Relaxed surfaces of HgGa2SeS3 (P2)

Miller indices refer to the conventional cell with roughly a = 5.6 Å, b = 10.4 Å, c = 5.6 Å, beta = 90.0°. A slab's termination, or an adsorbate's site, needn't be the most stable one. Unless it was free, the lattice is the bulk crystal's, which may come from another functional.

A (100) slab (16 Ga, 8 Hg, 24 S and 8 Se atoms), relaxed in r2SCAN+rVV10 with the first 22 atoms held:
56
Lattice="5.6355 0 0 0 20.8558 0 0 0 25.301" pbc="T T F"
S 4.357 6.587 11.137
S 4.357 17.015 11.137
S 1.288 3.749 11.165
Se 1.642 8.927 11.243
S 1.288 14.176 11.165
Se 1.642 19.355 11.243
S 4.151 1.512 11.393
S 4.151 11.939 11.393
Ga 2.854 0.074 12.651
Hg 2.854 5.155 12.651
Ga 0.036 7.751 12.651
Ga 2.854 10.502 12.651
Hg 2.854 15.583 12.651
Ga 0.036 18.178 12.651
S 1.556 1.512 13.908
S 1.556 11.939 13.908
S 4.42 3.749 14.136
Se 4.066 8.927 14.058
S 4.42 14.176 14.136
Se 4.066 19.355 14.058
S 1.351 6.587 14.164
S 1.351 17.015 14.164
Se 4.478 19.421 7.851
Ga 2.893 0.052 8.1
Se 3.915 9.403 8.11
Hg 2.774 15.749 8.201
S 1.668 11.914 8.276
S 0.893 17.058 8.35
S 1.461 1.56 8.428
S 1.266 6.321 8.447
Ga 5.371 7.786 8.37
S 4.24 3.882 8.554
S 4.421 14.139 8.62
Hg 0.057 10.713 9.692
Ga 2.881 2.794 9.899
Ga 5.615 5.081 9.867
Ga 2.772 12.916 9.864
Ga 0.058 15.616 9.894
Hg 5.403 20.7 10.017
Hg 0.305 10.272 15.284
Ga 2.936 2.488 15.437
Ga 0.014 5.188 15.407
Ga 2.827 13.221 15.402
Ga 0.093 15.509 15.434
Hg 0.015 0.286 15.609
S 1.287 3.711 16.681
S 1.467 14.31 16.747
S 4.246 11.988 16.873
S 4.442 16.749 16.854
Ga 0.336 18.214 16.931
S 4.04 1.486 17.025
S 4.815 6.63 16.951
Hg 2.934 5.321 17.1
Ga 2.815 10.48 17.201
Se 1.792 19.831 17.191
Se 1.23 8.993 17.45

A (001) slab (8 Ga, 4 Hg, 12 S and 4 Se atoms), relaxed in r2SCAN+rVV10 with the first 10 atoms held:
28
Lattice="5.581 0 0 0 10.4279 0 0 0 25.7627" pbc="T T F"
Ga 2.79 2.677 11.434
Ga 0 5.276 11.434
Hg 0 10.362 11.434
S 4.321 3.841 12.729
S 1.321 6.679 12.705
S 4.067 8.916 12.938
Se 1.404 1.501 13.058
Hg 2.827 5.273 14.251
Ga 0.036 7.815 14.251
Ga 2.827 10.354 14.251
S 1.031 6.3 7.06
S 4.189 9.082 7.28
Ga 0.027 7.738 8.385
Hg 2.633 5.905 8.752
Ga 3.113 9.952 8.952
Se 4.111 1.497 9.774
S 1.42 8.917 9.899
S 1.346 3.914 10.182
S 4.395 6.747 10.165
Se 4.124 1.54 15.481
S 1.494 9.004 15.532
S 1.471 3.812 15.836
S 4.38 6.657 15.803
Ga 5.326 4.843 16.717
Hg 0.303 0.582 17.027
Ga 2.869 2.617 17.357
S 4.266 4.027 18.417
Se 1.894 1.122 18.849

A (001) slab (12 Ga, 6 Hg, 18 S and 6 Se atoms), relaxed in r2SCAN+rVV10 with the first 18 atoms held:
42
Lattice="5.581 0 0 0 10.4279 0 0 0 31.3978" pbc="T T F"
S 4.321 3.841 12.729
S 1.321 6.679 12.705
S 4.067 8.916 12.938
Se 1.404 1.501 13.058
Hg 2.827 5.273 14.251
Ga 0.036 7.815 14.251
Ga 2.827 10.354 14.251
Se 4.25 1.501 15.445
S 1.586 8.916 15.565
S 1.333 3.841 15.774
S 4.332 6.679 15.798
Ga 2.863 2.677 17.069
Ga 0.073 5.276 17.069
Hg 0.073 10.362 17.069
S 1.394 6.679 18.34
S 4.394 3.841 18.364
S 4.14 8.916 18.573
Se 1.476 1.501 18.693
S 1.028 6.33 7.104
S 4.178 9.08 7.34
Ga 0.032 7.757 8.456
Hg 2.679 5.986 8.741
Ga 3.093 9.966 8.997
Se 4.08 1.524 9.798
S 1.403 8.952 9.965
S 1.348 3.905 10.152
S 4.417 6.719 10.215
Hg 5.536 0.026 11.476
Ga 2.753 2.733 11.458
Ga 0.054 5.209 11.453
Hg 2.877 5.306 19.819
Ga 0.136 7.861 19.864
Ga 2.854 10.296 19.88
Se 4.173 1.517 21.081
S 1.552 9 21.192
S 1.548 3.826 21.432
S 4.454 6.655 21.381
Ga 5.398 4.856 22.308
Hg 0.324 0.674 22.693
Ga 2.941 2.63 22.945
S 4.351 4.024 24.01
Se 1.988 1.128 24.455
